Relaxed structures: Fm-3m Xe(111) on P63/mmc CuAlO2(10-10)

6 cells of Xe(111) on 3 of CuAlO2(10-10), with [10-1] along [1-210]; the film is strained by +2.7% and −4.0% in the plane and +0.5% along its normal. The learned potential PET-MAD placed the film on the substrate, for up to three pairs of terminations. DFT then relaxed up to 6 Å on each side of the interface, with the rest of the substrate held and the rest of the film rigid, and the same atoms of each slab alone.

The interface (Al48Cu48O96Xe36), relaxed in r2SCAN+rVV10:
228
Lattice="-8.5005 0 0 -2.8335 -11.297 0 0 0 53.76" pbc="T T F"
O -8.501 -10.336 6.908
O -5.667 -10.336 6.908
O -2.834 -10.336 6.908
Cu -8.5 -8.478 6.879
Cu -5.667 -8.478 6.879
Cu -2.833 -8.478 6.879
O -8.503 -6.619 6.91
O -5.669 -6.619 6.91
O -2.836 -6.619 6.91
Al -9.918 -11.094 7.727
Al -7.084 -11.094 7.727
Al -4.251 -11.094 7.727
Al -9.919 -5.86 7.726
Al -7.085 -5.86 7.726
Al -4.252 -5.86 7.726
O -8.503 -4.701 8.436
O -5.669 -4.701 8.436
O -2.836 -4.701 8.436
O -8.501 -0.954 8.439
O -5.668 -0.954 8.439
O -2.834 -0.954 8.439
Cu -8.503 -2.828 8.537
Cu -5.669 -2.828 8.537
Cu -2.836 -2.828 8.537
O -9.917 -10.332 9.414
O -7.083 -10.332 9.414
O -4.25 -10.332 9.414
Cu -9.918 -8.475 9.412
Cu -7.085 -8.475 9.412
Cu -4.251 -8.475 9.412
O -9.918 -6.618 9.415
O -7.085 -6.618 9.415
O -4.251 -6.618 9.415
Al -8.502 -5.627 10.172
Al -5.668 -5.627 10.172
Al -2.835 -5.627 10.172
Al -8.501 -0.024 10.173
Al -5.667 -0.024 10.173
Al -2.834 -0.024 10.173
O -7.084 -4.673 10.986
O -4.251 -4.673 10.986
O -1.417 -4.673 10.986
Cu -7.083 -2.825 10.977
Cu -4.249 -2.825 10.977
Cu -1.416 -2.825 10.977
O -7.083 -0.978 10.987
O -4.25 -0.978 10.987
O -1.417 -0.978 10.987
O -8.5 -10.341 11.819
O -5.667 -10.341 11.819
O -2.833 -10.341 11.819
Cu -8.5 -8.473 11.815
Cu -5.667 -8.473 11.815
Cu -2.833 -8.473 11.815
O -8.501 -6.606 11.818
O -5.668 -6.606 11.818
O -2.834 -6.606 11.818
Al -7.084 -5.649 12.635
Al -4.25 -5.649 12.635
Al -1.417 -5.649 12.635
Al -7.084 0 12.635
Al -4.25 0 12.635
Al -1.417 0 12.635
O -8.501 -4.686 13.453
O -5.667 -4.686 13.453
O -2.833 -4.686 13.453
Cu -8.501 -2.824 13.453
Cu -5.667 -2.824 13.453
Cu -2.834 -2.824 13.453
O -8.501 -0.963 13.453
O -5.667 -0.963 13.453
O -2.833 -0.963 13.453
O -9.917 -10.334 14.271
O -7.084 -10.334 14.271
O -4.25 -10.334 14.271
Cu -9.917 -8.473 14.271
Cu -7.084 -8.473 14.271
Cu -4.25 -8.473 14.271
O -9.917 -6.611 14.271
O -7.084 -6.611 14.271
O -4.25 -6.611 14.271
Al -8.501 -5.649 15.089
Al -5.667 -5.649 15.089
Al -2.833 -5.649 15.089
Al -5.667 0 15.089
Al -2.833 0 15.089
Al 0 0 15.089
O -7.084 -4.686 15.907
O -4.25 -4.686 15.907
O -1.417 -4.686 15.907
Cu -7.084 -2.824 15.907
Cu -4.25 -2.824 15.907
Cu -1.417 -2.824 15.907
O -7.084 -0.963 15.907
O -4.25 -0.963 15.907
O -1.417 -0.963 15.907
O -8.501 -10.334 16.725
O -5.667 -10.334 16.725
O -2.834 -10.334 16.725
Cu -8.501 -8.473 16.725
Cu -5.667 -8.473 16.725
Cu -2.834 -8.473 16.725
O -8.501 -6.611 16.725
O -5.667 -6.611 16.725
O -2.834 -6.611 16.725
Al -7.084 -5.649 17.543
Al -4.25 -5.649 17.543
Al -1.417 -5.649 17.543
Al -7.084 0 17.543
Al -4.25 0 17.543
Al -1.417 0 17.543
O -8.501 -4.686 18.361
O -5.667 -4.686 18.361
O -2.833 -4.686 18.361
Cu -8.501 -2.824 18.361
Cu -5.667 -2.824 18.361
Cu -2.834 -2.824 18.361
O -8.501 -0.963 18.361
O -5.667 -0.963 18.361
O -2.833 -0.963 18.361
O -9.917 -10.334 19.179
O -7.084 -10.334 19.179
O -4.25 -10.334 19.179
Cu -9.917 -8.473 19.179
Cu -7.084 -8.473 19.179
Cu -4.25 -8.473 19.179
O -9.917 -6.611 19.179
O -7.084 -6.611 19.179
O -4.25 -6.611 19.179
Al -8.501 -5.649 19.997
Al -5.667 -5.649 19.997
Al -2.833 -5.649 19.997
Al -5.667 0 19.997
Al -2.833 0 19.997
Al 0 0 19.997
O -7.084 -4.692 20.815
O -4.25 -4.693 20.815
O -1.416 -4.692 20.815
Cu -7.084 -2.823 20.819
Cu -4.25 -2.824 20.818
Cu -1.416 -2.823 20.819
O -7.084 -0.954 20.818
O -4.25 -0.955 20.817
O -1.417 -0.954 20.817
O -8.5 -10.318 21.645
O -5.667 -10.318 21.646
O -2.834 -10.319 21.645
Cu -2.833 -8.471 21.65
O -8.5 -6.622 21.649
O -5.667 -6.622 21.649
O -2.834 -6.623 21.649
Cu -8.501 -8.47 21.651
Cu -5.667 -8.47 21.65
Al -9.917 -11.268 22.459
Al -7.083 -11.268 22.459
Al -4.251 -11.267 22.459
Al -9.917 -5.67 22.459
Al -7.084 -5.67 22.459
Al -4.25 -5.67 22.459
O -8.499 -4.676 23.217
O -5.668 -4.676 23.214
O -2.833 -4.676 23.213
Cu -8.5 -2.817 23.221
Cu -5.667 -2.819 23.217
Cu -2.833 -2.819 23.217
O -8.501 -0.96 23.22
O -5.665 -0.963 23.219
O -2.834 -0.962 23.221
Cu -9.911 -8.465 24.073
Cu -7.085 -8.465 24.077
Cu -4.254 -8.465 24.076
O -9.915 -10.336 24.182
O -7.084 -10.338 24.184
O -4.252 -10.335 24.183
O -9.918 -6.593 24.191
O -7.084 -6.593 24.189
O -4.25 -6.594 24.192
Al -8.501 -5.433 24.896
Al -5.667 -5.431 24.893
Al -2.834 -5.43 24.892
Al -8.5 -0.192 24.896
Al -5.666 -0.199 24.895
Al -2.835 -0.196 24.897
O -7.082 -4.68 25.723
O -4.25 -4.663 25.704
O -1.419 -4.673 25.715
Cu -7.085 -2.819 25.727
Cu -4.25 -2.807 25.73
Cu -1.415 -2.814 25.724
O -7.085 -0.957 25.71
O -1.415 -0.952 25.714
O -4.251 -0.948 25.731
Xe -2.645 -9.085 27.67
Xe -6.895 -9.082 27.999
Xe -4.504 -5.386 29.034
Xe -8.75 -5.31 28.99
Xe -6.37 -1.53 29.073
Xe -2.159 -1.538 29.074
Xe -9.046 -7.908 32.252
Xe -4.775 -7.919 32.391
Xe -6.65 -4.122 32.525
Xe -2.395 -4.062 32.55
Xe -4.288 -0.289 32.531
Xe -8.529 -0.334 32.55
Xe -9.285 -10.316 36.026
Xe -5.035 -10.316 36.026
Xe -6.924 -6.55 36.026
Xe -2.673 -6.55 36.026
Xe -8.813 -2.785 36.026
Xe -4.562 -2.785 36.026
Xe -7.081 -9.061 39.58
Xe -2.831 -9.061 39.58
Xe -8.97 -5.295 39.58
Xe -4.72 -5.295 39.58
Xe -6.609 -1.529 39.58
Xe -2.359 -1.529 39.58
Xe -9.209 -7.731 43.183
Xe -4.958 -7.731 43.183
Xe -6.847 -3.965 43.183
Xe -2.597 -3.965 43.183
Xe -4.486 -0.2 43.183
Xe -0.236 -0.2 43.183
Xe -9.498 -10.252 46.788
Xe -5.247 -10.252 46.788
Xe -7.136 -6.486 46.788
Xe -2.886 -6.486 46.788
Xe -9.025 -2.721 46.788
Xe -4.775 -2.721 46.788

The strained slab of Fm-3m Xe(111) alone (Xe36), relaxed in r2SCAN+rVV10:
36
Lattice="-8.5005 0 0 -2.8335 -11.297 0 0 0 32" pbc="T T F"
Xe -6.849 -9.127 7.022
Xe -2.596 -9.121 7.012
Xe -8.74 -5.361 7.015
Xe -4.491 -5.363 7.017
Xe -6.381 -1.596 7.013
Xe -2.128 -1.59 7.027
Xe -9.021 -7.852 10.624
Xe -4.772 -7.854 10.627
Xe -6.654 -4.086 10.623
Xe -2.404 -4.088 10.618
Xe -8.546 -0.32 10.624
Xe -4.296 -0.322 10.626
Xe -9.313 -10.286 14.227
Xe -5.063 -10.286 14.227
Xe -6.952 -6.521 14.227
Xe -2.701 -6.521 14.227
Xe -8.841 -2.755 14.227
Xe -4.59 -2.755 14.227
Xe -7.109 -9.031 17.78
Xe -2.859 -9.031 17.78
Xe -8.998 -5.266 17.78
Xe -4.748 -5.266 17.78
Xe -6.637 -1.5 17.78
Xe -2.387 -1.5 17.78
Xe -9.237 -7.701 21.383
Xe -4.986 -7.701 21.383
Xe -6.875 -3.936 21.383
Xe -2.625 -3.936 21.383
Xe -4.514 -0.17 21.383
Xe -0.264 -0.17 21.383
Xe -9.526 -10.222 24.988
Xe -5.276 -10.222 24.988
Xe -7.165 -6.457 24.988
Xe -2.914 -6.457 24.988
Xe -9.054 -2.691 24.988
Xe -4.803 -2.691 24.988
